Relaxed structures from a DFT study of these cases:
- a Si vacancy with added 2 H near the interface of SiO2 on Si(001) (model 3)
- a Si vacancy near the interface of SiO2 on Si(001) (model 3)

They can include metastable forms and reference structures, such as a clean host or a free molecule. Learned potentials proposed many of the starting structures, and made any amorphous part.

A periodic cell (H8O69Si132, charge +1, net moment 1 μB), relaxed in HSE06:
209
Lattice="10.8886 0 0 0 10.8886 0 0.5359 0.1607 30.0152" pbc="T T T"
O 2.819 8.144 0.187
O 8.316 2.663 0.285
Si 4.398 4.085 0.646
Si 1.664 7.056 0.64
Si 1.282 1.239 0.742
Si 3.933 9.269 0.656
Si 7.243 1.523 0.801
Si 7.459 7.336 0.815
Si 9.141 9.067 0.775
Si 9.431 3.733 0.86
Si 2.827 5.376 1.884
Si 8.323 5.469 2.004
Si 0.088 8.159 1.992
Si 5.577 8.166 1.975
Si 2.816 10.862 1.998
Si 5.66 2.723 2.067
Si 8.293 10.804 2.127
Si 0.046 2.577 2.199
Si 4.221 1.33 3.345
Si 1.494 4.04 3.345
Si 4.224 6.719 3.295
Si 6.979 4.101 3.417
Si 9.718 6.738 3.402
Si 1.451 9.508 3.376
Si 6.84 9.517 3.437
Si 9.632 1.223 3.541
Si 2.855 2.681 4.708
Si 5.559 5.407 4.733
Si 2.845 8.097 4.667
Si 8.277 8.109 4.706
Si 8.287 2.681 4.789
Si 0.164 5.378 4.76
Si 0.14 10.793 4.832
Si 5.524 10.875 4.788
Si 1.504 1.315 6.102
Si 6.912 1.324 6.14
Si 4.214 4.034 6.083
Si 9.683 4.021 6.125
Si 1.515 6.754 6.095
Si 6.931 6.75 6.087
Si 9.626 9.439 6.119
Si 4.169 9.46 6.087
Si 5.55 8.095 7.432
Si 11.006 8.093 7.449
Si 0.142 2.645 7.478
Si 5.558 2.69 7.469
Si 2.867 5.385 7.455
Si 8.297 5.389 7.451
Si 2.831 10.83 7.462
Si 8.277 10.813 7.476
Si 4.195 1.32 8.802
Si 9.654 1.281 8.834
Si 1.522 4.005 8.809
Si 6.946 4.027 8.821
Si 4.215 6.744 8.834
Si 9.649 6.752 8.818
Si 6.898 9.428 8.809
Si 1.459 9.464 8.812
Si 11.042 5.378 10.109
Si 5.533 10.815 10.113
Si 8.291 2.65 10.183
Si 2.871 2.662 10.211
Si 5.592 5.376 10.187
Si 2.83 8.117 10.168
Si 8.246 8.069 10.196
Si 10.999 10.796 10.202
Si 6.889 1.237 11.479
Si 1.504 1.269 11.538
Si 9.711 4.039 11.47
Si 1.499 6.701 11.5
Si 9.592 9.444 11.547
Si 4.171 9.519 11.513
Si 4.277 4.012 11.575
Si 6.928 6.681 11.614
Si 11.056 2.683 12.817
Si 10.904 7.97 12.806
Si 5.553 8.184 12.831
Si 5.596 2.56 12.917
Si 8.331 5.248 12.941
Si 2.929 5.422 12.883
Si 8.248 10.854 12.911
Si 2.811 10.816 12.971
Si 7.503 3.318 14.082
Si 1.223 9.435 14.103
Si 9.429 1.713 14.211
Si 1.56 4.03 14.159
Si 4.098 7.013 14.208
Si 9.635 6.649 14.317
Si 6.878 9.471 14.281
Si 4.195 1.313 14.375
H 6.604 5.469 14.837
Si 10.682 10.82 15.354
H 7.182 3.519 15.521
Si 2.513 8.111 15.527
Si 11.008 5.204 15.581
Si 8.243 8.081 15.604
Si 3.034 2.93 15.654
Si 5.577 6.058 15.73
Si 5.467 10.734 15.721
O 1.04 0.64 16.159
Si 10.002 3.179 16.191
Si 4.229 4.56 16.77
Si 3.789 9.518 16.845
Si 1.698 6.368 16.919
Si 9.327 9.652 16.878
Si 0.807 1.909 17.148
O 2.3 2.545 17.121
H 8.878 3.233 17.146
Si 6.912 7.184 17.315
O 2.996 5.483 17.383
O 8.196 10.636 17.605
Si 6.71 0.361 17.688
H 3.05 10.498 17.687
O 5.094 3.857 17.961
O 10.092 8.888 18.104
O 6.748 1.841 18.325
O 1.082 7.018 18.278
Si 5.325 8.569 18.259
O 11.174 1.324 18.552
Si 6.347 3.352 18.822
O 7.61 4.38 18.784
O 9.539 6.391 18.939
Si 10.629 7.605 18.94
O 5.92 10.183 18.961
Si 7.979 5.947 19.117
O 4.892 7.668 19.541
Si 10.95 1.34 20.14
O 5.844 3.267 20.34
O 11.014 8.165 20.407
O 9.37 1.33 20.542
O 4.63 0.971 20.649
Si 5.636 10.626 20.609
O 0.723 2.701 20.66
O 7.692 6.2 20.699
O 0.684 10.833 20.704
O 3.272 3.146 21
O 7.065 0.165 21.137
Si 4.649 7.804 21.141
Si 4.713 2.505 21.198
Si 10.895 9.493 21.327
O 1.611 5.107 21.415
O 4.977 9.384 21.375
O 3.139 7.369 21.479
O 9.307 9.785 21.514
Si 8.602 0.347 21.577
Si 1.791 3.487 21.568
O 5.636 6.907 22.024
Si 7.061 6.153 22.197
Si 2.391 6.196 22.326
O 5.226 2.559 22.722
O 6.909 4.625 22.704
O 0.697 9.247 22.749
O 8.655 0.937 23.056
O 1.531 2.936 23.052
O 3.513 5.344 23.121
O 7.892 6.968 23.314
O 1.423 6.848 23.422
Si 6.168 3.519 23.634
H 1.912 3.36 23.829
Si 0.705 8.187 23.965
O 7.178 2.568 24.448
O 10.109 7.792 24.387
Si 8.047 1.205 24.524
O 5.256 4.306 24.704
Si 3.878 5.133 24.676
Si 8.652 7.237 24.727
O 7.138 10.811 24.951
O 1.472 8.824 25.208
O 2.661 4.242 25.285
O 4.037 6.561 25.381
O 9.297 1.439 25.512
O 8.752 5.833 25.535
O 7.942 8.378 25.635
O 5.426 8.803 25.761
Si 6.863 9.547 25.944
H 2.929 10.69 26.062
O 0.746 2.66 26.173
Si 4.528 7.646 26.477
Si 2.185 9.502 26.49
Si 2.017 3.555 26.609
Si 10.137 2.217 26.651
O 9.348 3.601 26.98
Si 8.977 5.184 27.007
O 3.227 8.389 27.086
O 3.145 2.627 27.286
O 5.329 4.123 27.441
O 6.914 10.161 27.444
O 1.618 4.742 27.613
O 5.379 6.809 27.579
O 1.065 9.941 27.571
O 10.191 6.002 27.724
O 5.356 1.416 27.785
O 7.606 5.373 27.829
O 10.315 1.155 27.867
Si 4.571 2.807 28.021
Si 6.029 5.424 28.129
Si 6.14 0.199 28.526
Si 0.575 5.486 28.592
Si 10.992 10.747 28.591
O 9.902 9.716 29.215
O 1.386 6.667 29.332
O 5.098 10.149 29.337
H 7.713 7.253 29.399
O 7.206 0.886 29.514
O 4.378 3.119 29.598
O 10.894 4.407 29.638
O 5.781 5.318 29.732
H 2.387 2.328 29.78
O 0.924 0.335 29.891

A periodic cell (H8O69Si132, charge +1, net moment 1 μB), relaxed in HSE06:
209
Lattice="10.8886 0 0 0 10.8886 0 0.5359 0.1607 30.0152" pbc="T T T"
O 2.82 8.174 0.175
O 8.317 2.697 0.271
Si 4.397 4.11 0.633
Si 1.663 7.085 0.614
Si 3.936 9.298 0.636
Si 1.286 1.261 0.722
Si 9.143 9.09 0.747
Si 7.245 1.554 0.777
Si 9.435 3.762 0.844
Si 7.46 7.362 0.787
Si 2.824 5.403 1.859
Si 5.58 8.192 1.95
Si 5.666 2.756 2.05
Si 8.324 5.501 1.984
Si 0.089 8.19 1.969
Si 2.824 10.896 1.979
Si 8.296 10.83 2.096
Si 0.05 2.602 2.178
Si 4.225 1.367 3.324
Si 1.493 4.071 3.32
Si 4.223 6.747 3.266
Si 1.452 9.542 3.349
Si 6.975 4.138 3.397
Si 9.718 6.774 3.378
Si 6.842 9.549 3.407
Si 9.632 1.246 3.512
Si 2.849 8.131 4.632
Si 2.854 2.717 4.686
Si 8.289 2.712 4.747
Si 0.166 5.413 4.731
Si 5.553 5.445 4.716
Si 8.278 8.148 4.682
Si 0.141 10.823 4.809
Si 5.529 10.91 4.757
Si 4.17 9.496 6.049
Si 1.501 1.351 6.076
Si 6.916 1.365 6.1
Si 4.203 4.072 6.067
Si 9.678 4.05 6.078
Si 1.519 6.792 6.06
Si 6.929 6.795 6.062
Si 9.628 9.471 6.101
Si 5.559 2.722 7.433
Si 11.018 2.687 7.439
Si 2.855 5.435 7.439
Si 8.298 5.416 7.402
Si 5.55 8.148 7.406
Si 11.019 8.124 7.424
Si 2.832 10.859 7.422
Si 8.285 10.868 7.44
Si 4.196 1.347 8.752
Si 9.654 1.331 8.809
Si 1.491 4.045 8.779
Si 6.943 4.071 8.778
Si 4.212 6.8 8.807
Si 9.663 6.753 8.771
Si 1.469 9.5 8.787
Si 6.897 9.501 8.771
Si 2.859 2.698 10.128
Si 8.267 2.693 10.149
Si 5.582 5.413 10.136
Si 11.035 5.418 10.132
Si 8.298 8.129 10.089
Si 5.53 10.875 10.097
Si 2.832 8.16 10.163
Si 11.015 10.851 10.163
Si 1.525 1.326 11.489
Si 6.87 1.317 11.466
Si 9.69 4.013 11.506
Si 4.22 4.06 11.49
Si 1.506 6.742 11.519
Si 6.905 6.804 11.504
Si 9.62 9.464 11.475
Si 4.18 9.567 11.499
Si 8.548 5.651 12.709
Si 5.513 2.652 12.842
Si 11.097 2.691 12.843
Si 10.952 8.062 12.814
Si 5.573 8.233 12.813
Si 8.212 10.816 12.777
Si 2.929 5.432 12.888
Si 2.843 10.898 12.931
H 6.44 3.516 13.64
Si 9.612 1.299 14.001
Si 1.416 9.425 14.126
Si 1.578 4.047 14.217
Si 4.269 6.914 14.201
Si 6.889 9.528 14.245
Si 4.2 1.385 14.346
Si 9.66 6.788 14.402
H 6.762 5.117 15.094
Si 10.87 10.761 15.375
Si 8.5 2.613 15.527
Si 2.809 8.186 15.526
Si 11.128 5.373 15.59
Si 3.078 2.969 15.728
Si 8.231 8.206 15.659
Si 5.589 10.911 15.657
Si 5.727 5.955 15.778
O 1.041 0.901 16.073
Si 10.147 3.647 16.799
Si 7.277 1.157 16.91
Si 4.231 4.633 16.866
Si 1.796 6.563 16.895
Si 3.999 9.663 16.876
Si 9.399 9.767 16.897
Si 0.861 2.007 17.243
O 2.388 2.571 17.212
O 2.999 5.583 17.408
Si 6.899 7.25 17.359
O 8.322 10.887 17.43
H 3.074 10.619 17.539
O 5.018 3.996 18.13
H 9.686 4.036 18.14
O 6.789 2.041 18.182
O 1.069 7.201 18.195
O 10.013 8.996 18.196
Si 5.356 8.639 18.436
O 0.333 1.229 18.552
Si 6.324 3.424 18.879
O 7.544 4.502 18.886
O 9.554 6.462 18.945
Si 10.622 7.691 18.951
Si 7.984 6.053 19.164
O 5.931 9.932 19.266
O 4.757 7.601 19.558
Si 10.94 1.266 20.147
O 5.866 3.119 20.376
O 11.046 8.161 20.431
O 9.352 1.22 20.517
O 0.699 2.637 20.658
O 7.741 6.324 20.749
O 4.635 0.83 20.821
Si 5.64 10.464 20.774
O 0.71 10.798 20.75
O 3.276 3.035 20.998
Si 4.719 2.388 21.246
Si 4.576 7.715 21.174
O 1.596 5.006 21.421
Si 10.932 9.463 21.388
O 7.046 10.952 21.367
O 3.057 7.297 21.515
Si 8.606 0.288 21.63
Si 1.799 3.388 21.566
O 4.946 9.242 21.585
O 9.35 9.741 21.613
O 5.545 6.721 21.983
Si 7.029 6.132 22.201
Si 2.342 6.106 22.344
O 6.983 4.579 22.662
O 5.209 2.567 22.773
O 0.768 9.185 22.789
O 8.758 0.966 23.075
O 1.546 2.838 23.056
O 3.481 5.275 23.134
O 1.355 6.73 23.447
O 7.747 6.977 23.375
Si 6.205 3.52 23.622
H 1.97 3.252 23.812
Si 0.674 8.094 23.973
O 10.04 7.76 24.301
O 7.206 2.565 24.448
Si 8.087 1.21 24.516
O 5.333 4.366 24.688
Si 3.914 5.124 24.672
Si 8.6 7.231 24.728
O 7.178 10.808 24.93
O 2.735 4.209 25.316
O 1.385 8.668 25.282
O 4.039 6.571 25.358
O 9.306 1.437 25.547
O 8.733 5.828 25.54
O 7.957 8.379 25.678
O 5.441 8.818 25.737
Si 6.878 9.559 25.929
H 2.853 10.63 25.907
O 0.753 2.68 26.167
Si 4.541 7.659 26.444
Si 2.16 9.46 26.455
Si 2.027 3.561 26.615
Si 10.153 2.232 26.658
O 9.361 3.612 26.999
Si 8.97 5.189 27.007
O 3.251 8.408 27.073
O 3.118 2.619 27.338
O 5.299 4.141 27.438
O 6.915 10.184 27.43
O 1.616 4.766 27.597
O 5.392 6.825 27.553
O 1.098 9.961 27.572
O 10.179 6.022 27.723
O 5.359 1.438 27.771
O 7.601 5.361 27.839
O 10.351 1.185 27.887
Si 4.562 2.817 28.024
Si 6.02 5.438 28.11
Si 6.145 0.222 28.504
Si 0.575 5.513 28.571
Si 11.016 10.761 28.582
O 9.914 9.73 29.191
O 1.385 6.7 29.309
O 5.104 10.178 29.326
H 7.712 7.27 29.374
O 7.208 0.914 29.496
O 4.39 3.121 29.608
O 10.911 4.442 29.639
H 2.373 2.346 29.748
O 5.765 5.348 29.717
O 0.934 0.328 29.905

A periodic cell (H8O69Si132), relaxed in HSE06:
209
Lattice="10.8886 0 0 0 10.8886 0 0.5359 0.1607 30.0152" pbc="T T T"
O 2.793 8.197 0.185
O 8.288 2.715 0.285
Si 4.388 4.115 0.647
Si 1.643 7.1 0.631
Si 1.269 1.295 0.745
Si 3.915 9.318 0.651
Si 7.224 1.564 0.799
Si 7.436 7.39 0.812
Si 9.132 9.113 0.77
Si 9.402 3.784 0.865
Si 2.805 5.417 1.872
Si 2.798 0.03 2
Si 8.29 5.525 2.014
Si 0.069 8.205 1.995
Si 5.552 8.217 1.977
Si 5.642 2.768 2.077
Si 8.275 10.85 2.123
Si 10.901 2.619 2.202
Si 1.457 4.097 3.342
Si 4.188 6.773 3.292
Si 4.189 1.394 3.357
Si 6.932 4.167 3.43
Si 9.683 6.803 3.411
Si 1.42 9.571 3.377
Si 6.811 9.579 3.437
Si 9.592 1.277 3.549
Si 2.814 2.749 4.719
Si 2.811 8.156 4.665
Si 8.242 8.18 4.72
Si 5.496 0.053 4.79
Si 8.246 2.746 4.784
Si 0.129 5.44 4.764
Si 5.503 5.472 4.755
Si 0.102 10.852 4.844
Si 1.455 1.39 6.113
Si 6.868 1.409 6.142
Si 4.136 4.116 6.12
Si 9.632 4.088 6.118
Si 1.472 6.828 6.101
Si 6.887 6.823 6.096
Si 4.133 9.526 6.078
Si 9.582 9.512 6.149
Si 5.509 8.177 7.439
Si 2.791 10.893 7.448
Si 10.965 2.726 7.484
Si 5.512 2.777 7.474
Si 2.773 5.467 7.512
Si 8.254 5.454 7.453
Si 10.964 8.152 7.471
Si 8.235 10.919 7.492
Si 4.138 1.401 8.776
Si 6.897 4.115 8.838
Si 4.173 6.829 8.844
Si 9.608 6.794 8.837
Si 1.423 9.541 8.812
Si 6.856 9.532 8.807
Si 9.603 1.391 8.873
Si 1.364 4.104 8.874
Si 2.783 2.745 10.15
Si 5.481 10.922 10.103
Si 8.228 2.764 10.241
Si 5.558 5.48 10.202
Si 2.778 8.189 10.178
Si 8.238 8.168 10.151
Si 10.973 10.892 10.198
Si 10.854 5.422 10.29
Si 6.834 1.336 11.485
Si 1.438 1.406 11.529
Si 4.169 4.088 11.491
Si 1.444 6.774 11.528
Si 9.589 9.507 11.516
Si 4.1 9.647 11.486
Si 6.888 6.874 11.585
Si 9.409 4.148 11.776
Si 5.445 2.653 12.83
Si 10.927 8.093 12.846
Si 5.52 8.343 12.77
Si 8.195 10.868 12.827
Si 10.983 2.77 12.883
Si 2.895 5.477 12.877
Si 2.787 10.955 12.939
Si 7.981 5.614 13.282
H 6.34 3.545 13.624
Si 9.617 1.308 14.094
Si 4.307 6.947 14.135
Si 1.419 9.441 14.121
Si 1.569 4.061 14.208
Si 6.895 9.535 14.264
Si 4.214 1.353 14.357
Si 9.674 6.819 14.396
H 7.578 3.562 15.241
Si 6.074 5.84 15.267
Si 10.93 10.779 15.412
Si 2.855 8.212 15.481
Si 11.165 5.394 15.609
Si 8.561 2.567 15.735
Si 3.122 2.975 15.664
Si 8.311 8.25 15.665
Si 5.645 10.921 15.708
O 1.129 0.907 16.099
Si 4.494 4.627 16.524
Si 1.957 6.529 16.829
Si 10.274 3.656 16.884
Si 4.052 9.63 16.87
Si 9.496 9.745 16.934
Si 7.369 1.076 17.053
O 3.326 5.655 17.127
O 2.507 2.614 17.19
Si 6.96 7.094 17.193
Si 0.988 2.028 17.26
H 3.151 10.532 17.636
O 8.417 10.811 17.577
O 5.311 4.03 17.794
O 10.224 8.912 18.139
O 1.251 7.039 18.218
O 6.843 1.941 18.336
H 9.91 4.029 18.262
Si 5.417 8.489 18.335
O 0.496 1.243 18.589
Si 6.404 3.429 18.802
O 7.684 4.429 18.912
O 9.654 6.426 18.926
Si 10.786 7.598 18.911
Si 8.076 6.01 19.095
O 6.037 9.779 19.172
O 4.808 7.498 19.501
Si 10.992 1.217 20.153
O 5.706 3.295 20.236
O 11.183 8.091 20.4
O 9.393 1.117 20.465
O 4.776 0.834 20.618
Si 5.702 10.403 20.634
O 7.777 6.331 20.677
O 0.646 2.592 20.769
O 0.768 10.747 20.75
O 3.228 2.886 21.023
Si 4.737 2.37 21.13
Si 4.606 7.686 21.102
Si 11.002 9.389 21.347
O 7.096 10.834 21.301
O 1.638 4.95 21.438
O 3.1 7.242 21.477
O 4.912 9.243 21.457
O 9.409 9.63 21.539
Si 8.653 0.172 21.567
Si 1.793 3.33 21.619
O 5.601 6.757 21.962
Si 7.078 6.138 22.133
Si 2.394 6.067 22.331
O 5.299 2.517 22.641
O 7.006 4.582 22.595
O 0.797 9.133 22.776
O 8.8 0.831 23.028
O 1.56 2.837 23.133
O 3.538 5.242 23.123
O 7.81 6.955 23.328
O 1.421 6.699 23.447
Si 6.252 3.482 23.523
H 2 3.275 23.866
Si 0.714 8.053 23.965
O 7.28 2.535 24.326
O 10.089 7.699 24.316
Si 8.138 1.172 24.452
O 5.364 4.263 24.632
Si 3.979 5.084 24.658
Si 8.623 7.209 24.704
O 7.207 10.81 24.939
O 2.776 4.226 25.34
O 4.149 6.53 25.337
O 1.413 8.654 25.27
O 9.36 1.439 25.474
O 8.71 5.812 25.535
O 7.982 8.375 25.639
O 5.468 8.815 25.743
Si 6.907 9.555 25.929
H 2.879 10.602 25.942
O 0.779 2.696 26.162
Si 4.585 7.635 26.435
Si 2.178 9.424 26.463
Si 10.176 2.222 26.618
Si 2.053 3.57 26.63
O 9.365 3.589 26.969
Si 8.977 5.168 26.996
O 3.269 8.353 27.051
O 3.136 2.614 27.343
O 5.316 4.138 27.437
O 6.93 10.174 27.436
O 1.635 4.755 27.633
O 5.432 6.82 27.56
O 1.11 9.916 27.581
O 10.198 6.003 27.689
O 10.363 1.154 27.831
O 5.376 1.433 27.77
O 7.625 5.336 27.858
Si 4.581 2.812 28.03
Si 6.042 5.428 28.124
Si 6.152 0.214 28.513
Si 0.573 5.512 28.583
Si 11.033 10.756 28.572
O 9.926 9.752 29.212
O 1.367 6.71 29.32
O 5.099 10.178 29.33
H 7.685 7.3 29.398
O 7.204 0.912 29.514
O 4.405 3.12 29.61
O 10.873 4.461 29.65
O 5.769 5.343 29.726
H 2.368 2.42 29.813
O 0.964 0.373 29.864

A periodic cell (H8O69Si132, net moment 2 μB), relaxed in HSE06:
209
Lattice="10.8886 0 0 0 10.8886 0 0.5359 0.1607 30.0152" pbc="T T T"
O 2.823 8.179 0.171
O 8.321 2.701 0.267
Si 4.403 4.116 0.64
Si 1.667 7.09 0.62
Si 3.939 9.303 0.641
Si 1.292 1.269 0.725
Si 7.25 1.559 0.781
Si 9.439 3.767 0.845
Si 7.464 7.371 0.789
Si 9.149 9.097 0.754
Si 2.829 5.409 1.865
Si 2.829 0.014 1.981
Si 8.33 5.509 1.981
Si 0.095 8.196 1.974
Si 5.584 8.199 1.954
Si 5.672 2.763 2.055
Si 8.3 10.837 2.101
Si 0.053 2.607 2.18
Si 4.229 1.373 3.328
Si 1.496 4.076 3.326
Si 4.229 6.755 3.272
Si 6.984 4.15 3.397
Si 9.721 6.779 3.382
Si 1.458 9.55 3.353
Si 6.846 9.555 3.413
Si 9.635 1.254 3.518
Si 2.853 8.139 4.638
Si 2.86 2.723 4.691
Si 0.168 5.419 4.737
Si 5.562 5.452 4.719
Si 8.282 8.153 4.688
Si 5.533 0.029 4.762
Si 8.293 2.724 4.751
Si 0.145 10.831 4.813
Si 1.505 1.359 6.082
Si 6.919 1.38 6.101
Si 4.213 4.08 6.069
Si 9.681 4.059 6.089
Si 1.523 6.8 6.065
Si 6.934 6.801 6.072
Si 4.175 9.503 6.055
Si 9.633 9.478 6.105
Si 0.138 2.696 7.448
Si 5.564 2.732 7.442
Si 2.865 5.44 7.437
Si 8.301 5.424 7.418
Si 11.018 8.127 7.431
Si 5.556 8.158 7.414
Si 2.835 10.865 7.43
Si 8.287 10.883 7.436
Si 9.656 1.339 8.812
Si 4.198 1.355 8.761
Si 1.501 4.063 8.782
Si 6.945 4.077 8.796
Si 4.217 6.803 8.811
Si 9.667 6.763 8.785
Si 1.471 9.505 8.792
Si 6.91 9.518 8.769
Si 2.861 2.708 10.136
Si 11.029 5.404 10.14
Si 8.282 8.136 10.094
Si 5.536 10.881 10.101
Si 8.287 2.704 10.163
Si 5.593 5.436 10.153
Si 2.831 8.16 10.166
Si 11.013 10.854 10.166
Si 1.518 1.335 11.495
Si 6.878 1.325 11.468
Si 4.229 4.068 11.495
Si 9.671 4.061 11.517
Si 1.496 6.746 11.518
Si 6.951 6.801 11.509
Si 9.621 9.462 11.476
Si 4.183 9.568 11.5
Si 11.069 2.7 12.83
Si 8.359 5.48 12.842
Si 10.945 8.06 12.828
Si 5.58 8.219 12.795
Si 8.211 10.813 12.779
Si 5.524 2.66 12.851
Si 2.922 5.432 12.885
Si 2.843 10.902 12.93
H 6.457 3.527 13.642
Si 9.6 1.303 14.01
Si 1.414 9.428 14.114
Si 1.563 4.043 14.209
Si 4.269 6.915 14.193
Si 6.885 9.516 14.242
Si 4.206 1.383 14.344
Si 9.636 6.762 14.329
H 6.757 5.106 15.094
Si 10.862 10.755 15.368
Si 2.799 8.18 15.518
Si 8.467 2.591 15.551
Si 11.102 5.379 15.567
Si 8.246 8.181 15.634
Si 3.069 2.966 15.714
Si 5.591 10.903 15.659
Si 5.718 5.944 15.772
O 1.032 0.886 16.082
Si 10.136 3.645 16.781
Si 7.285 1.128 16.929
Si 4.222 4.624 16.855
Si 1.784 6.545 16.878
Si 3.995 9.652 16.869
Si 9.391 9.743 16.885
Si 0.851 2.013 17.229
O 2.381 2.568 17.204
Si 6.9 7.248 17.341
O 2.987 5.569 17.404
O 8.31 10.842 17.459
H 3.077 10.603 17.551
O 5.009 3.972 18.119
H 9.698 4.036 18.132
O 6.786 2.012 18.207
O 1.069 7.175 18.197
O 10.019 8.977 18.187
Si 5.357 8.627 18.424
O 0.332 1.245 18.555
Si 6.315 3.408 18.869
O 7.532 4.49 18.888
Si 10.621 7.671 18.938
O 9.549 6.446 18.951
Si 7.973 6.045 19.145
O 5.927 9.918 19.271
O 4.758 7.593 19.559
Si 10.93 1.261 20.14
O 5.851 3.121 20.374
O 11.04 8.145 20.424
O 9.343 1.21 20.514
O 0.681 2.625 20.686
O 7.73 6.32 20.739
O 0.698 10.789 20.74
O 4.631 0.822 20.827
Si 5.634 10.453 20.771
O 3.264 3.021 21.011
Si 4.713 2.382 21.242
Si 4.574 7.71 21.168
O 1.589 4.995 21.433
Si 10.924 9.45 21.371
O 7.037 10.943 21.377
O 3.055 7.289 21.516
Si 8.6 0.275 21.623
Si 1.789 3.376 21.578
O 4.938 9.236 21.59
O 9.343 9.728 21.609
O 5.54 6.719 21.991
Si 7.027 6.13 22.189
Si 2.34 6.1 22.344
O 6.984 4.577 22.658
O 5.205 2.565 22.772
O 0.764 9.178 22.774
O 8.761 0.953 23.072
O 1.542 2.836 23.074
O 3.48 5.271 23.136
O 1.355 6.726 23.45
O 7.75 6.972 23.368
Si 6.206 3.518 23.613
H 1.979 3.251 23.822
Si 0.673 8.094 23.962
O 10.04 7.765 24.301
O 7.21 2.564 24.439
Si 8.091 1.21 24.509
O 5.338 4.364 24.685
Si 3.921 5.124 24.67
Si 8.599 7.23 24.72
O 7.182 10.811 24.934
O 2.742 4.213 25.321
O 1.386 8.676 25.269
O 4.048 6.572 25.353
O 9.311 1.444 25.54
O 8.738 5.83 25.536
O 7.953 8.376 25.672
O 5.44 8.825 25.741
Si 6.88 9.562 25.931
H 2.856 10.63 25.906
O 0.758 2.687 26.171
Si 4.542 7.661 26.442
Si 2.157 9.461 26.448
Si 2.033 3.567 26.62
Si 10.155 2.237 26.655
O 9.362 3.616 26.994
Si 8.975 5.194 27.005
O 3.246 8.406 27.065
O 3.123 2.624 27.341
O 5.304 4.144 27.436
O 6.919 10.186 27.431
O 1.622 4.775 27.597
O 5.392 6.827 27.551
O 1.094 9.963 27.561
O 10.184 6.025 27.719
O 5.363 1.441 27.77
O 7.603 5.368 27.833
O 10.351 1.186 27.88
Si 4.568 2.82 28.028
Si 6.023 5.442 28.112
Si 6.149 0.225 28.508
Si 0.579 5.518 28.575
Si 11.02 10.766 28.581
O 9.921 9.738 29.193
O 1.387 6.704 29.311
O 5.107 10.181 29.324
H 7.715 7.287 29.373
O 7.213 0.92 29.496
O 4.399 3.127 29.609
O 10.911 4.44 29.631
O 5.771 5.351 29.716
H 2.378 2.359 29.755
O 0.949 0.338 29.891
